Relaxed surfaces of TiMoNb2 (Fm-3m)

Miller indices refer to the conventional cell with roughly a = 6.5 Å. A slab's termination, or an adsorbate's site, needn't be the most stable one. Unless it was free, the lattice is the bulk crystal's, which may come from another functional.

A (110) slab (8 Mo, 16 Nb and 8 Ti atoms), relaxed in RPBE:
32
Lattice="7.9986 0 0 2.6662 7.541 0 0 0 21.707" pbc="T T F"
Ti 3.999 0 7.376
Ti 1.333 3.771 7.376
Nb 1.329 0.941 7.479
Nb 4.003 2.83 7.479
Nb 6.661 4.711 7.479
Nb 9.336 6.6 7.479
Mo 6.665 1.885 7.64
Mo 3.999 5.656 7.64
Ti 0 0 9.702
Nb 5.337 0.946 9.696
Mo 2.666 1.885 9.662
Nb 7.994 2.825 9.696
Ti 5.332 3.771 9.702
Nb 2.671 4.716 9.696
Mo 7.999 5.656 9.662
Nb 5.328 6.595 9.696
Ti 3.999 0 12.005
Nb 1.337 0.946 12.011
Mo 6.665 1.885 12.045
Nb 3.995 2.825 12.011
Ti 1.333 3.771 12.005
Nb 6.67 4.716 12.011
Mo 3.999 5.656 12.045
Nb 9.327 6.595 12.011
Mo 2.666 1.885 14.067
Mo 7.999 5.656 14.067
Nb 5.328 0.941 14.228
Nb 8.003 2.83 14.228
Nb 2.662 4.711 14.228
Nb 5.337 6.6 14.228
Ti 0 0 14.331
Ti 5.332 3.771 14.331

A (110) slab with H added as an adsorbate (1 H, 8 Mo, 16 Nb and 8 Ti atoms), relaxed in RPBE with the first 16 atoms held:
33
Lattice="2.6662 7.541 0 -7.9986 0 0 0 0 21.707" pbc="T T F"
Ti -3.999 0 6.126
Ti 1.333 3.771 6.126
Nb -6.67 0.941 6.229
Nb -3.995 2.83 6.229
Nb -1.337 4.711 6.229
Nb 1.337 6.6 6.229
Mo -1.333 1.885 6.39
Mo -3.999 5.656 6.39
Nb -2.662 0.946 8.446
Mo -5.332 1.885 8.412
Nb -0.004 2.825 8.446
Nb -5.328 4.716 8.446
Mo 0 5.656 8.412
Nb -2.671 6.595 8.446
Ti 0 0 8.452
Ti -2.666 3.771 8.452
Ti -4.003 0.001 10.748
Ti 1.333 3.774 10.747
Nb -6.664 0.944 10.754
Mo -1.33 1.882 10.792
Nb -4.015 2.826 10.761
Nb -1.326 4.727 10.761
Mo -3.99 5.642 10.804
Nb 1.332 6.597 10.754
Mo -5.368 1.906 12.815
Mo -0.006 5.693 12.815
Nb -2.699 0.915 12.976
Nb 0.04 2.851 12.976
Nb -5.278 4.699 13.03
Nb -2.67 6.541 13.03
Ti -0.013 0.018 13.052
Ti -2.631 3.721 13.066
H -4.371 6.182 14.118

A (110) slab with H added as an adsorbate (1 H, 8 Mo, 16 Nb and 8 Ti atoms), relaxed in RPBE with the first 16 atoms held:
33
Lattice="2.6662 7.541 0 -7.9986 0 0 0 0 21.707" pbc="T T F"
Ti -3.999 0 6.126
Ti 1.333 3.771 6.126
Nb -6.67 0.941 6.229
Nb -3.995 2.83 6.229
Nb -1.337 4.711 6.229
Nb 1.337 6.6 6.229
Mo -1.333 1.885 6.39
Mo -3.999 5.656 6.39
Nb -2.662 0.946 8.446
Mo -5.332 1.885 8.412
Nb -0.004 2.825 8.446
Nb -5.328 4.716 8.446
Mo 0 5.656 8.412
Nb -2.671 6.595 8.446
Ti 0 0 8.452
Ti -2.666 3.771 8.452
Ti -4.007 0.01 10.738
Nb -6.665 0.944 10.767
Mo -1.334 1.868 10.782
Nb -4 2.828 10.767
Ti -6.665 3.769 10.763
Nb -1.325 4.722 10.761
Mo -3.983 5.651 10.782
Nb 1.322 6.594 10.761
Mo -5.319 1.866 12.814
Mo -0.028 5.696 12.862
Nb -2.654 0.927 12.981
Nb 0.008 2.82 13.002
Nb -5.328 4.702 13.002
Nb -2.655 6.582 12.981
Ti -2.649 3.766 13.075
Ti -5.335 7.523 13.075
H 0.876 4.417 14.01

A (110) slab with H added as an adsorbate (1 H, 8 Mo, 16 Nb and 8 Ti atoms), relaxed in RPBE with the first 16 atoms held:
33
Lattice="2.6662 7.541 0 -7.9986 0 0 0 0 21.707" pbc="T T F"
Ti -3.999 0 6.126
Ti 1.333 3.771 6.126
Nb -6.67 0.941 6.229
Nb -3.995 2.83 6.229
Nb -1.337 4.711 6.229
Nb 1.337 6.6 6.229
Mo -1.333 1.885 6.39
Mo -3.999 5.656 6.39
Nb -2.662 0.946 8.446
Mo -5.332 1.885 8.412
Nb -0.004 2.825 8.446
Nb -5.328 4.716 8.446
Mo 0 5.656 8.412
Nb -2.671 6.595 8.446
Ti 0 0 8.452
Ti -2.666 3.771 8.452
Ti -3.983 0.012 10.739
Ti 1.317 3.759 10.739
Nb -6.656 0.935 10.759
Mo -1.333 1.885 10.797
Nb -4.009 2.835 10.759
Nb -1.337 4.724 10.759
Mo -3.999 5.656 10.804
Nb 1.337 6.587 10.759
Mo -5.332 1.885 12.812
Mo 0 5.656 12.813
Nb -2.666 0.943 12.979
Nb 0 2.828 12.979
Nb -5.343 4.705 13.031
Nb -2.656 6.606 13.031
Ti -2.675 3.783 13.076
Ti -5.324 7.529 13.076
H -3.999 5.656 14.183

A (110) slab with OH added as an adsorbate (1 H, 8 Mo, 16 Nb, 1 O and 8 Ti atoms), relaxed in RPBE with the first 16 atoms held:
34
Lattice="2.6662 7.541 0 -7.9986 0 0 0 0 21.707" pbc="T T F"
Ti -3.999 0 6.126
Ti 1.333 3.771 6.126
Nb -6.67 0.941 6.229
Nb -3.995 2.83 6.229
Nb -1.337 4.711 6.229
Nb 1.337 6.6 6.229
Mo -1.333 1.885 6.39
Mo -3.999 5.656 6.39
Nb -2.662 0.946 8.446
Mo -5.332 1.885 8.412
Nb -0.004 2.825 8.446
Nb -5.328 4.716 8.446
Mo 0 5.656 8.412
Nb -2.671 6.595 8.446
Ti 0 0 8.452
Ti -2.666 3.771 8.452
Ti -4.01 0.001 10.743
Ti 1.336 3.78 10.743
Nb -6.67 0.946 10.757
Mo -1.331 1.881 10.791
Nb -4.013 2.827 10.757
Nb -1.327 4.726 10.757
Mo -3.995 5.65 10.816
Nb 1.332 6.604 10.757
Mo -5.374 1.911 12.82
Mo -0.01 5.705 12.82
Nb -2.725 0.92 12.967
Nb 0.04 2.875 12.967
Ti -2.627 3.716 13.045
Nb -5.293 4.685 13.045
Nb -2.653 6.552 13.046
Ti -0.049 0.07 13.108
O -4.46 6.308 14.436
H -4.452 6.296 15.406

A (110) slab with OH added as an adsorbate (1 H, 8 Mo, 16 Nb, 1 O and 8 Ti atoms), relaxed in RPBE with the first 16 atoms held:
34
Lattice="2.6662 7.541 0 -7.9986 0 0 0 0 21.707" pbc="T T F"
Ti -3.999 0 6.126
Ti 1.333 3.771 6.126
Nb -6.67 0.941 6.229
Nb -3.995 2.83 6.229
Nb -1.337 4.711 6.229
Nb 1.337 6.6 6.229
Mo -1.333 1.885 6.39
Mo -3.999 5.656 6.39
Nb -2.662 0.946 8.446
Mo -5.332 1.885 8.412
Nb -0.004 2.825 8.446
Nb -5.328 4.716 8.446
Mo 0 5.656 8.412
Nb -2.671 6.595 8.446
Ti 0 0 8.452
Ti -2.666 3.771 8.452
Ti -3.97 0.021 10.722
Ti 1.304 3.75 10.722
Nb -6.66 0.937 10.761
Mo -1.333 1.885 10.801
Nb -4.005 2.833 10.761
Nb -1.336 4.721 10.76
Mo -3.999 5.656 10.795
Nb 1.336 6.591 10.76
Mo -5.332 1.885 12.832
Mo 0 5.656 12.831
Nb -2.654 0.953 12.995
Nb -0.012 2.818 12.995
Nb -5.411 4.658 13.017
Nb -2.587 6.654 13.017
Ti 0 0.001 13.09
Ti -2.667 3.77 13.09
O -3.999 5.656 14.382
H -3.999 5.656 15.354
